Relaxed surfaces of CsCu6O8 (Pmmm)

Miller indices refer to the conventional cell with roughly a = 8.3 Å, b = 5.1 Å, c = 15.8 Å. A slab's termination, or an adsorbate's site, needn't be the most stable one. Unless it was free, the lattice is the bulk crystal's, which may come from another functional.

A (001) slab (6 Cs, 36 Cu and 48 O atoms, net moment 2.1 μB), relaxed in r2SCAN:
90
Lattice="8.2981 0 0 0 10.2307 0 0 0 32.1169" pbc="T T F"
Cs 8.292 0 8.43
O 1.37 1.347 10.675
O 6.919 1.347 10.674
O 1.37 8.884 10.675
O 6.919 8.884 10.674
O 4.144 1.337 10.81
Cu 2.765 2.568 10.828
Cu 5.524 2.568 10.827
Cu 8.294 2.592 10.789
O 1.386 3.796 10.799
O 6.903 3.796 10.798
O 1.386 6.434 10.799
O 6.903 6.434 10.798
Cu 8.294 7.638 10.789
Cu 2.765 7.663 10.828
Cu 5.524 7.663 10.827
O 4.144 8.894 10.81
O 4.144 3.784 10.937
O 4.144 6.447 10.937
Cu 1.373 0 12.061
Cu 6.916 0 12.059
Cu 4.145 0 12.194
Cu 1.374 5.115 12.173
Cu 6.915 5.115 12.172
Cu 4.144 5.115 12.319
O 1.378 1.323 13.458
O 6.912 1.323 13.457
Cu 2.767 2.556 13.528
Cu 5.522 2.556 13.528
Cu 8.294 2.555 13.468
Cu 2.767 7.675 13.528
Cu 5.522 7.675 13.528
Cu 8.294 7.676 13.468
O 1.378 8.908 13.458
O 6.912 8.908 13.457
O 4.145 1.313 13.609
O 1.375 3.787 13.564
O 6.914 3.787 13.562
O 1.375 6.444 13.564
O 6.914 6.444 13.562
O 4.145 8.917 13.609
O 4.145 3.792 13.721
O 4.145 6.439 13.721
Cs 2.254 0 16.024
Cs 6.05 0 16.022
Cs 2.247 5.115 16.102
Cs 6.045 5.115 16.101
O 4.166 1.318 18.393
O 4.166 8.912 18.393
O 4.167 3.808 18.509
O 4.167 6.422 18.509
O 1.398 1.334 18.558
O 6.946 1.325 18.553
Cu 0.019 2.561 18.649
Cu 2.796 2.56 18.592
Cu 5.546 2.558 18.6
Cu 0.019 7.67 18.649
Cu 2.796 7.671 18.592
Cu 5.546 7.673 18.6
O 1.398 8.897 18.558
O 6.946 8.906 18.553
O 1.402 3.786 18.673
O 6.942 3.795 18.661
O 1.402 6.444 18.673
O 6.942 6.436 18.661
Cu 4.172 0 19.796
Cu 6.939 0 19.941
Cu 4.173 5.115 19.923
Cu 1.409 0 19.952
Cu 1.407 5.115 20.069
Cu 6.942 5.115 20.057
O 4.173 1.331 21.178
O 4.173 8.9 21.178
O 1.42 1.321 21.331
O 6.936 1.316 21.313
Cu 0.028 2.522 21.336
Cu 2.795 2.548 21.296
Cu 5.557 2.549 21.281
O 4.173 3.782 21.306
O 4.173 6.449 21.306
Cu 0.028 7.708 21.336
Cu 2.795 7.683 21.296
Cu 5.557 7.682 21.281
O 1.42 8.909 21.331
O 6.936 8.914 21.313
O 6.954 3.77 21.444
O 6.954 6.461 21.444
O 1.403 3.765 21.46
O 1.403 6.465 21.46
Cs 0.028 5.115 23.692

A (100) slab (6 Cs, 36 Cu and 48 O atoms, net moment 5.7 μB), relaxed in r2SCAN with the first 35 atoms held:
90
Lattice="5.1153 0 0 0 15.7369 0 0 0 32.971" pbc="T T F"
Cs 0 7.865 13.198
Cu 2.558 2.628 13.732
Cu 2.558 5.336 13.733
Cu 2.558 10.395 13.726
Cu 2.558 13.099 13.727
O 1.332 2.694 15.11
O 3.784 2.694 15.11
Cu 0 4.075 15.111
O 1.313 5.482 15.105
O 3.802 5.482 15.105
O 1.317 10.247 15.104
O 3.798 10.247 15.104
Cu 0 11.653 15.106
O 1.334 13.033 15.107
O 3.781 13.033 15.107
Cu 2.558 2.638 16.493
Cu 2.558 5.324 16.483
Cu 2.558 10.393 16.482
Cu 2.558 13.096 16.488
Cs 0 7.864 16.999
O 1.33 2.534 17.883
O 3.786 2.534 17.883
Cu 0 3.914 17.875
O 1.322 5.308 17.879
O 3.793 5.308 17.879
O 1.324 10.414 17.873
O 3.792 10.414 17.873
Cu 0 11.809 17.879
O 1.331 13.193 17.879
O 3.784 13.193 17.879
Cu 2.558 2.588 19.263
Cu 2.558 5.268 19.255
Cu 2.558 10.454 19.253
Cu 2.558 13.124 19.257
Cs 0 15.729 19.263
Cs 0 7.867 8.64
Cu 2.558 11.751 8.945
Cu 2.558 3.983 8.952
O 1.304 5.34 9.5
O 3.811 5.34 9.5
O 1.301 10.396 9.482
O 3.814 10.396 9.482
O 1.309 2.683 9.612
O 3.807 2.683 9.612
O 1.306 13.048 9.605
O 3.809 13.048 9.605
Cu 0 4.019 9.688
Cu 0 11.714 9.675
Cu 2.558 5.418 10.922
Cu 2.558 10.31 10.911
Cs 0 15.732 10.863
Cu 2.558 2.592 10.987
Cu 2.558 13.136 10.98
O 1.332 2.515 12.362
O 3.784 2.515 12.362
Cu 0 3.927 12.363
O 1.336 5.328 12.351
O 3.779 5.328 12.351
O 1.337 10.405 12.352
O 3.779 10.405 12.352
Cu 0 11.802 12.364
O 1.332 13.212 12.36
O 3.784 13.212 12.36
O 1.328 2.513 20.618
O 3.788 2.513 20.618
Cu 0 3.926 20.616
O 1.321 5.348 20.611
O 3.794 5.348 20.611
O 1.312 10.372 20.606
O 3.803 10.372 20.606
Cu 0 11.795 20.599
O 1.325 13.188 20.607
O 3.791 13.188 20.607
Cu 2.558 2.447 22.042
Cu 2.558 5.364 22.012
Cu 2.558 10.369 22.003
Cu 2.558 13.274 22.05
Cs 0 7.855 22.325
Cu 0 3.938 23.377
Cu 0 11.78 23.404
O 1.328 2.664 23.508
O 3.787 2.664 23.508
O 1.319 5.239 23.482
O 3.796 5.239 23.482
O 1.318 10.484 23.49
O 3.798 10.484 23.49
O 1.324 13.044 23.542
O 3.791 13.044 23.542
Cu 2.558 3.948 23.936
Cu 2.558 11.765 23.937

A (012) slab (9 Cs, 54 Cu and 72 O atoms), relaxed in r2SCAN:
135
Lattice="8.2981 0 0 0.0188 18.7701 0 0 0 29.4044" pbc="T T F"
O 1.433 13.488 8.456
O 4.253 13.523 8.462
O 6.875 4.009 8.595
O 6.997 13.464 8.554
O 1.37 4.08 8.744
O 4.11 4.133 8.797
Cu 1.478 15.123 9.229
Cu 6.875 5.663 9.285
Cu 4.187 15.15 9.26
Cu 2.847 12.921 9.547
Cu 0.057 12.934 9.588
Cu 5.628 12.962 9.587
Cu 8.289 3.508 9.725
Cu 2.736 3.54 9.789
Cu 5.476 3.488 9.75
Cs 2.222 9.503 10.1
Cs 8.177 0.158 10.152
Cs 5.97 9.597 10.255
O 1.394 16.378 10.546
O 6.893 6.956 10.556
O 1.463 12.316 10.627
O 4.225 12.272 10.6
O 4.213 16.382 10.594
O 6.894 2.82 10.738
O 6.988 12.338 10.664
O 1.337 2.834 10.774
O 4.12 2.906 10.836
O 6.934 16.417 10.755
O 1.327 7.064 10.856
O 4.091 7.185 10.901
Cu 8.277 6.034 11.444
Cu 5.454 6.096 11.429
Cu 2.807 15.486 11.442
Cu 8.306 15.45 11.397
Cu 2.732 6.114 11.481
Cu 5.578 15.48 11.476
O 6.853 5.14 12.222
O 1.355 5.151 12.278
O 1.407 14.607 12.261
O 4.18 14.582 12.275
O 6.958 14.616 12.318
O 4.111 5.256 12.354
Cu 1.427 12.714 12.513
Cu 4.18 12.676 12.488
Cu 6.953 12.725 12.548
Cu 1.364 3.278 12.612
Cu 6.897 3.272 12.58
Cu 4.14 3.371 12.672
O 1.406 10.808 12.827
O 4.162 10.761 12.776
O 6.948 10.824 12.844
O 6.919 1.388 12.94
O 1.382 1.394 12.954
O 4.15 1.488 13.028
Cu 0.024 10.183 13.899
Cu 2.793 10.155 13.868
Cu 5.547 10.173 13.894
Cu 0.001 0.788 14.003
Cu 2.769 0.789 14.017
Cu 5.533 0.781 14.004
O 4.172 13.04 14.378
O 1.393 13.104 14.409
O 6.937 13.118 14.431
O 1.405 3.693 14.496
O 6.921 3.686 14.473
O 4.156 3.807 14.561
Cs 2.232 6.601 14.712
Cs 6.048 6.603 14.709
Cs 0.055 15.981 14.71
O 4.154 9.404 14.873
O 1.409 9.507 14.918
O 1.377 0.093 15.014
O 6.922 0.075 14.991
O 4.154 0.154 15.047
O 6.95 9.514 14.95
Cu 0.016 12.418 15.424
Cu 2.785 12.411 15.41
Cu 5.549 12.405 15.418
Cu 0.015 3.009 15.519
Cu 5.537 3.034 15.529
Cu 2.785 3.046 15.553
O 4.165 11.712 16.405
O 1.396 11.811 16.47
O 6.94 11.809 16.486
O 1.405 2.386 16.598
O 4.165 2.44 16.637
O 6.918 2.372 16.573
Cu 4.154 9.828 16.755
Cu 1.381 9.925 16.811
Cu 6.913 9.926 16.842
Cu 1.414 0.483 16.908
Cu 4.168 0.522 16.936
Cu 6.941 0.47 16.873
O 4.129 7.946 17.063
O 6.967 17.349 17.105
O 1.375 8.051 17.152
O 6.874 8.058 17.198
O 1.414 17.359 17.155
O 4.188 17.387 17.161
Cu 2.752 7.087 17.941
Cu 5.587 16.482 17.948
Cu 5.473 7.107 17.993
Cu 8.296 7.16 17.975
Cu 0.016 16.516 18.025
Cu 2.813 16.479 17.981
O 4.11 6.015 18.521
O 1.348 6.133 18.561
O 4.136 10.293 18.589
O 1.354 10.366 18.655
O 6.908 10.376 18.685
O 6.945 15.546 18.666
O 1.452 0.879 18.792
O 4.214 0.934 18.826
O 6.978 0.86 18.756
O 4.219 15.582 18.829
O 6.912 6.24 18.862
O 1.4 15.587 18.877
Cs 5.973 3.604 19.17
Cs 2.23 3.691 19.319
Cs 8.2 13.036 19.289
Cu 2.752 9.658 19.636
Cu 5.491 9.707 19.673
Cu 8.305 9.689 19.699
Cu 5.616 0.239 19.834
Cu 0.046 0.259 19.831
Cu 2.836 0.276 19.874
Cu 6.894 7.531 20.135
Cu 1.487 16.842 20.193
Cu 4.195 16.818 20.161
O 4.126 9.059 20.625
O 1.386 9.119 20.682
O 6.889 9.184 20.827
O 7.003 18.499 20.864
O 4.262 18.444 20.959
O 1.442 18.477 20.963

A (012) slab (9 Cs, 54 Cu and 72 O atoms, net moment 0.4 μB), relaxed in r2SCAN:
135
Lattice="8.2981 0 0 0.0188 18.7701 0 0 0 29.2318" pbc="T T F"
O 1.428 13.466 8.325
O 6.9 13.466 8.326
O 4.163 13.33 8.368
O 4.15 4.069 8.591
O 1.388 4.131 8.711
O 6.912 4.131 8.711
Cu 1.401 15.102 9.1
Cu 6.926 15.102 9.098
Cu 4.15 5.724 9.284
Cu 0.015 12.912 9.43
Cu 2.806 12.903 9.446
Cu 5.521 12.905 9.447
Cu 2.75 3.501 9.696
Cu 5.549 3.501 9.696
Cu 8.299 3.592 9.722
Cs 2.232 9.539 10.041
Cs 6.083 9.541 10.04
Cs 8.294 0.213 10.102
O 1.433 16.364 10.411
O 6.892 16.362 10.411
O 4.151 7.048 10.536
O 4.164 12.242 10.502
O 1.395 12.34 10.52
O 6.932 12.342 10.522
O 4.165 16.318 10.554
O 1.373 2.847 10.717
O 6.926 2.848 10.717
O 4.15 2.858 10.725
O 1.343 7.106 10.896
O 6.957 7.106 10.897
Cu 5.521 15.449 11.317
Cu 2.807 15.453 11.317
Cu 8.312 15.457 11.259
Cu 2.742 6.079 11.396
Cu 5.558 6.079 11.396
Cu 8.299 6.068 11.491
O 1.398 5.131 12.238
O 6.903 5.131 12.238
O 4.15 5.201 12.22
O 1.386 14.632 12.17
O 4.164 14.57 12.17
O 6.941 14.63 12.175
Cu 1.393 12.735 12.407
Cu 4.163 12.662 12.383
Cu 6.935 12.733 12.407
Cu 1.39 3.262 12.56
Cu 4.15 3.327 12.57
Cu 6.91 3.262 12.561
O 4.151 10.749 12.666
O 1.403 10.826 12.714
O 6.933 10.829 12.707
O 1.381 1.374 12.887
O 6.919 1.374 12.887
O 4.15 1.451 12.948
Cu 0.013 10.194 13.767
Cu 2.784 10.174 13.772
Cu 5.539 10.18 13.774
Cu 2.769 0.771 13.949
Cu 5.531 0.772 13.949
Cu 0.001 0.78 13.952
O 4.167 13.04 14.267
O 1.396 13.115 14.302
O 6.933 13.111 14.301
O 1.385 3.671 14.441
O 6.914 3.672 14.442
O 4.15 3.77 14.476
Cs 2.244 6.599 14.629
Cs 6.064 6.603 14.628
Cs 0.021 15.982 14.627
O 4.151 9.445 14.796
O 1.391 9.528 14.806
O 6.943 9.53 14.815
O 1.381 0.081 14.953
O 6.918 0.081 14.953
O 4.15 0.153 14.989
Cu 0.015 12.426 15.307
Cu 2.785 12.429 15.31
Cu 5.546 12.417 15.306
Cu 2.772 3.026 15.484
Cu 5.527 3.027 15.485
Cu 8.298 2.998 15.483
O 4.164 11.753 16.32
O 1.394 11.832 16.369
O 6.938 11.826 16.371
O 1.395 2.367 16.543
O 6.904 2.368 16.543
O 4.149 2.449 16.582
Cu 1.406 9.94 16.696
Cu 4.163 9.879 16.693
Cu 6.924 9.937 16.696
Cu 1.379 0.462 16.846
Cu 6.921 0.462 16.847
Cu 4.15 0.533 16.873
O 4.162 8.009 17.038
O 1.41 8.068 17.023
O 6.917 8.069 17.017
O 1.393 17.336 17.08
O 6.946 17.337 17.08
O 4.169 17.397 17.09
Cu 0.014 7.12 17.752
Cu 2.755 7.121 17.857
Cu 5.571 7.125 17.86
Cu 2.812 16.515 17.939
Cu 5.527 16.515 17.94
Cu 0.02 16.513 17.997
O 1.36 6.08 18.337
O 6.967 6.082 18.339
O 4.164 10.347 18.535
O 1.388 10.352 18.545
O 6.938 10.35 18.541
O 1.383 0.855 18.731
O 6.919 0.856 18.731
O 4.161 6.153 18.716
O 4.169 15.647 18.701
O 4.151 0.959 18.754
O 1.44 15.604 18.846
O 6.899 15.605 18.846
Cs 0.022 12.984 19.149
Cs 2.234 3.653 19.216
Cs 6.082 3.658 19.217
Cu 0.014 9.604 19.536
Cu 2.764 9.698 19.563
Cu 5.563 9.696 19.561
Cu 0.002 0.284 19.823
Cu 2.794 0.295 19.808
Cu 5.509 0.296 19.808
Cu 4.162 7.472 19.974
Cu 1.409 16.865 20.158
Cu 6.93 16.866 20.158
O 1.402 9.064 20.545
O 6.924 9.057 20.541
O 4.164 9.127 20.666
O 1.436 18.502 20.929
O 6.904 18.503 20.929
O 4.17 18.644 20.888

A (101) slab (6 Cs, 36 Cu and 48 O atoms, net moment 5.7 μB), relaxed in r2SCAN:
90
Lattice="5.1153 0 0 0 17.7819 0 0 0 31.1225" pbc="T T F"
O 1.337 12.577 8.113
O 3.779 12.577 8.113
Cu 2.558 11.253 8.334
Cu 0 11.492 8.794
O 1.328 10.264 9.265
O 3.787 10.264 9.265
Cu 2.558 13.467 9.31
O 1.301 4.739 9.544
O 3.815 4.739 9.544
Cs 0 7.512 9.485
Cu 2.558 3.273 9.581
Cu 0 3.629 10.259
O 1.33 14.071 10.596
O 3.786 14.071 10.596
Cu 2.558 10.831 10.672
O 1.304 2.409 10.761
O 3.811 2.409 10.761
Cu 2.558 5.423 10.759
Cu 0 12.85 11.225
Cu 2.558 14.69 11.801
O 1.318 11.587 11.877
O 3.797 11.587 11.877
Cu 2.558 2.969 12.033
O 1.328 6.074 11.999
O 3.787 6.074 11.999
Cu 0 4.818 12.66
Cs 0 0.515 12.829
Cu 2.558 12.296 13.038
O 1.328 15.377 13.001
O 3.788 15.377 13.001
O 1.332 3.553 13.293
O 3.784 3.553 13.293
Cu 2.558 6.617 13.26
Cu 0 14.13 13.631
Cs 0 9.845 13.918
Cu 2.558 16.062 14.198
O 1.325 12.893 14.288
O 3.79 12.893 14.288
Cu 2.558 4.169 14.528
O 1.323 7.229 14.491
O 3.792 7.229 14.491
Cu 0 5.987 15.125
O 1.329 16.857 15.325
O 3.786 16.857 15.325
Cu 2.558 13.693 15.432
Cu 2.558 7.932 15.701
O 1.327 4.766 15.773
O 3.789 4.766 15.773
Cu 0 15.643 15.991
O 1.326 14.401 16.633
O 3.79 14.401 16.633
Cu 2.558 17.449 16.573
O 1.32 8.748 16.837
O 3.795 8.748 16.837
Cu 2.558 5.568 16.904
Cs 0 11.793 17.234
Cu 0 7.498 17.482
O 1.333 0.273 17.809
O 3.782 0.273 17.809
Cu 2.558 15.008 17.863
O 1.325 6.249 18.111
O 3.791 6.249 18.111
Cu 2.558 9.337 18.079
Cs 0 3.316 18.259
Cu 0 16.795 18.444
Cu 2.558 0.868 19.074
O 1.328 15.546 19.116
O 3.788 15.546 19.116
O 1.327 10.039 19.245
O 3.788 10.039 19.245
Cu 2.558 6.915 19.315
Cu 0 8.784 19.897
O 1.298 1.437 20.346
O 3.818 1.437 20.346
Cu 2.558 10.822 20.446
Cu 2.558 16.209 20.362
O 1.334 7.533 20.533
O 3.781 7.533 20.533
Cu 0 0.227 20.858
Cu 2.558 0.583 21.528
Cs 0 14.121 21.645
O 1.293 16.906 21.577
O 3.822 16.906 21.577
Cu 2.558 8.171 21.759
O 1.321 11.373 21.841
O 3.795 11.373 21.841
Cu 0 10.124 22.264
Cu 2.558 10.371 22.787
O 1.335 9.007 22.931
O 3.78 9.007 22.931

A (101) slab (9 Cs, 54 Cu and 72 O atoms, net moment 2.4 μB), relaxed in r2SCAN:
135
Lattice="5.1153 0 0 0 17.7819 0 0 0 38.4663" pbc="T T F"
O 1.292 3.99 8.243
O 3.824 3.99 8.243
Cu 2.558 2.558 8.348
Cu 0 2.938 9.003
Cu 2.558 4.779 9.396
O 1.298 13.171 9.515
O 3.817 13.171 9.515
O 1.294 1.747 9.557
O 3.821 1.747 9.557
Cu 2.558 11.746 9.564
Cs 0 8.053 9.977
Cu 0 12.075 10.227
O 1.333 5.466 10.641
O 3.782 5.466 10.641
Cu 2.558 14.012 10.629
O 1.287 10.837 10.714
O 3.828 10.837 10.714
Cu 2.558 2.371 10.799
Cu 0 4.243 11.345
Cs 0 0 11.841
O 1.328 14.784 11.805
O 3.787 14.784 11.805
Cu 2.558 6.101 11.862
O 1.331 3.007 12.028
O 3.784 3.007 12.028
Cu 2.558 11.561 11.964
Cu 0 13.57 12.485
O 1.314 6.832 13.019
O 3.802 6.832 13.019
Cu 2.558 15.403 13.038
Cu 2.558 3.72 13.205
O 1.32 12.337 13.167
O 3.796 12.337 13.167
Cs 0 9.68 13.54
Cu 0 5.603 13.708
O 1.327 16.139 14.207
O 3.788 16.139 14.207
Cu 2.558 7.317 14.33
Cu 2.558 13.06 14.32
O 1.328 4.399 14.394
O 3.787 4.399 14.394
Cu 0 14.927 14.872
O 1.328 13.706 15.543
O 3.787 13.706 15.543
Cu 2.558 16.696 15.477
Cu 2.558 4.978 15.643
O 1.322 7.945 15.587
O 3.793 7.945 15.587
Cu 0 6.724 16.254
O 1.337 17.283 16.73
O 3.778 17.283 16.73
Cu 2.558 8.541 16.823
Cu 2.558 14.331 16.791
O 1.329 5.517 16.925
O 3.786 5.517 16.925
Cu 0 16.071 17.398
Cs 0 11.854 17.531
Cu 2.558 0.21 17.913
O 1.332 9.206 18.036
O 3.783 9.206 18.036
Cu 2.558 6.199 18.124
O 1.318 14.832 18.078
O 3.797 14.832 18.078
Cu 0 7.987 18.713
O 1.327 0.948 19.083
O 3.788 0.948 19.083
Cs 0 3.865 19.234
Cu 2.558 15.617 19.219
Cu 2.558 9.895 19.254
O 1.333 6.769 19.38
O 3.782 6.769 19.38
Cu 0 17.521 19.753
Cu 2.558 1.522 20.343
O 1.311 10.673 20.392
O 3.804 10.673 20.392
O 1.325 16.303 20.429
O 3.791 16.303 20.429
Cu 2.558 7.513 20.55
Cs 0 13.646 20.933
Cu 0 9.438 21.07
O 1.33 2.218 21.546
O 3.786 2.218 21.546
Cu 2.558 16.981 21.64
O 1.332 8.224 21.73
O 3.783 8.224 21.73
Cu 2.558 11.173 21.684
Cu 0 1.012 22.213
Cu 2.558 2.76 22.817
O 1.327 11.813 22.929
O 3.789 11.813 22.929
O 1.325 17.579 22.889
O 3.791 17.579 22.889
Cu 2.558 8.818 22.98
Cu 0 10.587 23.594
Cu 2.558 0.411 24.145
O 1.332 3.335 24.062
O 3.783 3.335 24.062
Cu 2.558 12.461 24.142
O 1.328 9.371 24.257
O 3.788 9.371 24.257
Cu 0 2.135 24.757
Cs 0 15.823 24.917
Cu 2.558 4.006 25.255
O 1.328 13.174 25.295
O 3.787 13.174 25.295
O 1.32 0.903 25.448
O 3.796 0.903 25.448
Cu 2.558 10.091 25.429
Cu 0 11.938 25.974
O 1.326 4.708 26.425
O 3.789 4.708 26.425
Cu 2.558 13.994 26.478
Cu 2.558 1.628 26.611
Cs 0 7.727 26.597
O 1.331 10.702 26.656
O 3.784 10.702 26.656
Cu 0 3.473 27.111
Cu 2.558 5.382 27.651
O 1.328 2.246 27.822
O 3.787 2.246 27.822
Cu 2.558 11.444 27.846
O 1.302 14.678 27.79
O 3.813 14.678 27.79
Cu 0 13.428 28.259
Cs 0 17.44 28.501
Cu 2.558 13.714 28.835
O 1.302 6.002 28.964
O 3.814 6.002 28.964
O 1.319 12.323 28.959
O 3.796 12.323 28.959
Cu 2.558 2.916 29.092
Cu 0 4.826 29.523
Cu 2.558 5.137 30.048
O 1.305 3.779 30.272
O 3.811 3.779 30.272

A (112) slab (9 Cs, 54 Cu and 72 O atoms, net moment 2.2 μB), relaxed in r2SCAN with the first 50 atoms held:
135
Lattice="9.7481 0 0 -4.3635 17.9812 0 0 0 27.5918" pbc="T T F"
Cu 3.858 5.187 11.758
Cu -3.187 14.204 11.78
Cs 0.77 9.562 12.001
O 3.162 3.427 12.081
O 5.856 12.436 12.091
O 0.817 6.563 12.153
O 3.515 15.558 12.168
Cu 1.345 3.33 12.394
Cu -1.015 6.428 12.445
Cu 4.036 12.311 12.388
Cu 1.687 15.316 12.395
O -0.472 3.116 12.643
O -0.133 15.114 12.647
O 2.216 12.118 12.657
O 6.91 6.395 12.807
Cu -0.833 13.357 12.97
Cs -4.358 17.978 13.041
Cu 6.219 4.622 13.108
O -1.528 11.588 13.264
O 5.518 2.865 13.435
O 3.167 5.862 13.421
O 5.862 14.869 13.446
Cu 6.399 11.553 13.633
Cu 3.701 2.656 13.681
Cu 1.344 5.667 13.686
Cu 4.045 14.653 13.689
O 1.874 2.417 13.909
O 4.567 11.425 13.921
O -0.478 5.546 13.992
O 2.226 14.547 13.997
Cs 4.599 8.423 14.068
Cu 8.58 3.779 14.305
Cu 1.52 12.794 14.316
O 7.879 2.02 14.626
O 0.828 11.029 14.628
O -1.531 14.017 14.631
O 5.527 5.31 14.77
Cu 6.052 1.955 14.949
Cu -1.009 10.862 14.9
Cu -3.347 13.922 14.944
Cu 3.704 5.021 14.99
O 6.914 10.562 15.119
O 4.235 1.858 15.258
O 1.872 4.846 15.259
O 4.578 13.861 15.269
Cu 1.173 3.08 15.569
Cu 3.877 12.098 15.591
Cs 7.834 7.455 15.812
O 0.477 1.321 15.892
O 3.172 10.33 15.902
Cs 3.35 12.076 7.985
O 2.811 16.546 8.245
O -1.264 14.311 8.294
O 5.818 5.596 8.441
O -0.107 8.142 8.548
Cu 4.478 17.065 8.513
O -3.586 17.742 8.545
Cu -3.009 14.377 8.732
Cu 4.063 5.517 8.791
Cu 1.628 8.484 8.76
O 3.322 9.173 8.827
O 4.969 14.333 8.949
Cs 2.733 2.104 9.025
O 2.306 5.381 8.963
Cu 1.785 15.586 9.293
Cu -0.946 6.838 9.423
Cs -2.172 10.418 9.392
O 1.181 13.78 9.482
O 8.216 5.08 9.664
Cu -0.647 13.616 9.82
Cu 6.401 4.795 9.931
O -1.273 17.256 9.921
O 5.719 8.477 10.042
Cu -3.025 16.825 9.989
Cu 3.972 8.02 10.077
O 4.654 4.413 10.246
O 2.211 7.611 10.344
O -2.396 13.393 10.256
O 4.927 16.559 10.309
Cu 1.563 5.906 10.53
Cu 4.245 14.885 10.534
O 0.842 4.168 10.82
O 3.528 13.155 10.815
O 1.12 16.267 10.926
Cu -0.984 4.108 11.149
O -1.573 7.587 11.061
Cu 1.706 12.998 11.09
Cu -0.699 16.141 11.218
Cu 6.349 7.31 11.282
O -0.077 12.691 11.324
O 6.977 3.96 11.478
O 4.562 6.944 11.466
O -2.488 15.953 11.523
O 7.832 4.449 15.961
O 0.786 13.463 15.974
Cu 1.368 10.103 16.149
Cu 8.424 1.125 16.154
Cu -1.019 13.213 16.223
Cu 6.029 4.326 16.281
O 6.595 0.967 16.412
O -0.457 9.969 16.434
O -2.848 12.962 16.452
O 4.209 4.244 16.598
Cu 6.199 11.196 16.731
Cu 3.515 2.506 16.878
O 5.518 9.477 16.874
O 2.87 0.797 17.083
O 0.429 3.918 17.125
Cs 2.365 15.964 17.124
O 3.14 12.887 17.154
Cu 1.1 0.469 17.404
Cu 3.783 9.411 17.396
O 9.001 0.021 17.58
Cu 8.412 3.721 17.56
O 1.93 9.015 17.6
Cu 1.363 12.696 17.555
O -0.457 12.518 17.847
O 6.582 3.509 17.854
Cu 6.019 1.732 18.067
Cu -1.051 10.762 18.087
O 5.538 11.563 18.432
O 2.836 3.04 18.475
Cu 8.825 1.398 18.738
Cu 1.076 3.032 18.685
Cs 2.835 6.121 18.653
Cu 1.757 10.413 18.737
Cu 3.797 11.969 18.692
Cu 3.394 0.254 18.85
O -2.696 17.737 18.933
O 5.126 0.584 19.046
O 4.306 8.796 18.994
Cu 5.943 9.629 19.011
O -0.731 3.119 19.231
O -2.043 9.81 19.168
O 1.982 12.131 19.235

A (112) slab (9 Cs, 54 Cu and 72 O atoms, net moment 3.9 μB), relaxed in r2SCAN with the first 47 atoms held:
135
Lattice="9.7481 0 0 -4.3635 17.9812 0 0 0 27.7906" pbc="T T F"
Cu 3.858 5.187 11.979
Cu -3.187 14.204 12.001
Cs 0.77 9.562 12.222
O 3.162 3.427 12.302
O 5.856 12.436 12.312
O 0.817 6.563 12.374
O 3.515 15.558 12.389
Cu 1.345 3.33 12.615
Cu 4.036 12.311 12.609
Cu 1.687 15.316 12.616
Cu -1.015 6.428 12.666
O -0.472 3.116 12.864
O 2.216 12.118 12.878
O -0.133 15.114 12.868
O 6.91 6.395 13.028
Cu -0.833 13.357 13.191
Cu 6.219 4.622 13.329
Cs -4.358 17.978 13.262
O -1.528 11.588 13.486
O 3.167 5.862 13.642
O 5.518 2.865 13.656
O 5.862 14.869 13.667
Cu 3.701 2.656 13.902
Cu 1.344 5.667 13.907
Cu 6.399 11.553 13.854
Cu 4.045 14.653 13.91
O 1.874 2.417 14.13
O 4.567 11.425 14.142
O -0.478 5.546 14.213
O 2.226 14.547 14.218
Cs 4.599 8.423 14.29
Cu 8.58 3.779 14.526
Cu 1.52 12.794 14.537
O 7.879 2.02 14.847
O 0.828 11.029 14.849
O -1.531 14.017 14.852
O 5.527 5.31 14.991
Cu -1.009 10.862 15.121
Cu 6.052 1.955 15.17
Cu 3.704 5.021 15.211
Cu -3.347 13.922 15.165
O 6.914 10.562 15.34
O 4.235 1.858 15.479
O 1.872 4.846 15.48
O 4.578 13.861 15.49
Cu 1.173 3.08 15.79
Cu 3.877 12.098 15.812
Cs 3.352 12.003 8.217
O -1.263 14.151 8.327
O 2.77 16.507 8.444
O 5.823 5.596 8.656
Cu 4.433 17.044 8.71
O -3.639 17.753 8.736
O -0.11 8.123 8.758
Cu -3.084 14.226 8.89
Cu -1.069 15.859 8.871
Cu 4.066 5.535 9.009
Cu 1.628 8.457 8.969
O 3.327 9.138 9.022
O 4.911 14.324 9.115
Cs 2.596 2.259 9.227
O 2.306 5.386 9.179
Cu 1.764 15.527 9.493
Cu -0.947 6.817 9.633
Cs -2.153 10.359 9.621
O 1.189 13.71 9.665
O 8.213 5.061 9.875
Cu -0.641 13.534 9.99
O -1.24 17.257 10.007
Cu 6.397 4.788 10.146
Cu -3.074 16.857 10.188
Cu 3.972 8.008 10.294
O 5.72 8.46 10.253
O -2.403 13.382 10.447
O 4.646 4.418 10.458
O 4.903 16.592 10.534
O 2.209 7.613 10.571
Cu 1.559 5.908 10.749
Cu 4.234 14.884 10.74
O 0.838 4.17 11.039
O 3.526 13.152 11.04
O 1.13 16.246 11.132
O -1.571 7.569 11.272
Cu 1.705 12.973 11.306
Cu -0.99 4.104 11.37
Cu -0.683 16.144 11.441
Cu 6.35 7.3 11.501
O -0.095 12.675 11.53
O 6.971 3.956 11.696
O 4.561 6.943 11.69
O -2.491 15.97 11.709
O 0.483 1.308 16.037
O 3.151 10.304 16.025
O 7.83 4.434 16.182
O 0.788 13.446 16.19
Cu 8.43 1.108 16.346
Cu 1.37 10.086 16.339
Cu -1.014 13.203 16.44
Cu 6.024 4.317 16.497
O 6.602 0.947 16.621
Cs 7.874 7.409 16.59
O -0.448 9.947 16.633
O -2.842 13 16.684
O 4.205 4.248 16.821
Cu 6.195 11.238 16.975
Cu 3.514 2.51 17.092
O 5.481 9.483 17.157
O 2.873 0.801 17.283
O 0.422 3.899 17.348
O 3.135 12.803 17.383
Cs 2.421 15.882 17.386
Cu 3.681 9.385 17.544
Cu 1.102 0.47 17.571
O 1.92 8.985 17.65
Cu 1.358 12.579 17.729
O 9.017 -0.001 17.75
Cu 8.405 3.685 17.774
O -0.461 12.444 18.036
O 6.576 3.484 18.063
Cu 6.015 1.705 18.272
Cu -1.096 10.708 18.263
O 2.83 3.036 18.685
O 5.445 11.502 18.72
Cs 2.595 6.203 18.788
Cu 8.834 1.354 18.935
Cu 1.072 3.004 18.904
Cu 3.67 11.736 18.912
Cu 3.377 0.263 19.061
O 4.191 8.717 19.134
Cu 5.849 9.517 19.091
O -2.721 17.772 19.128
O -2.115 9.674 19.249
O 5.112 0.574 19.259
O 1.927 11.911 19.281
O -0.739 3.073 19.443
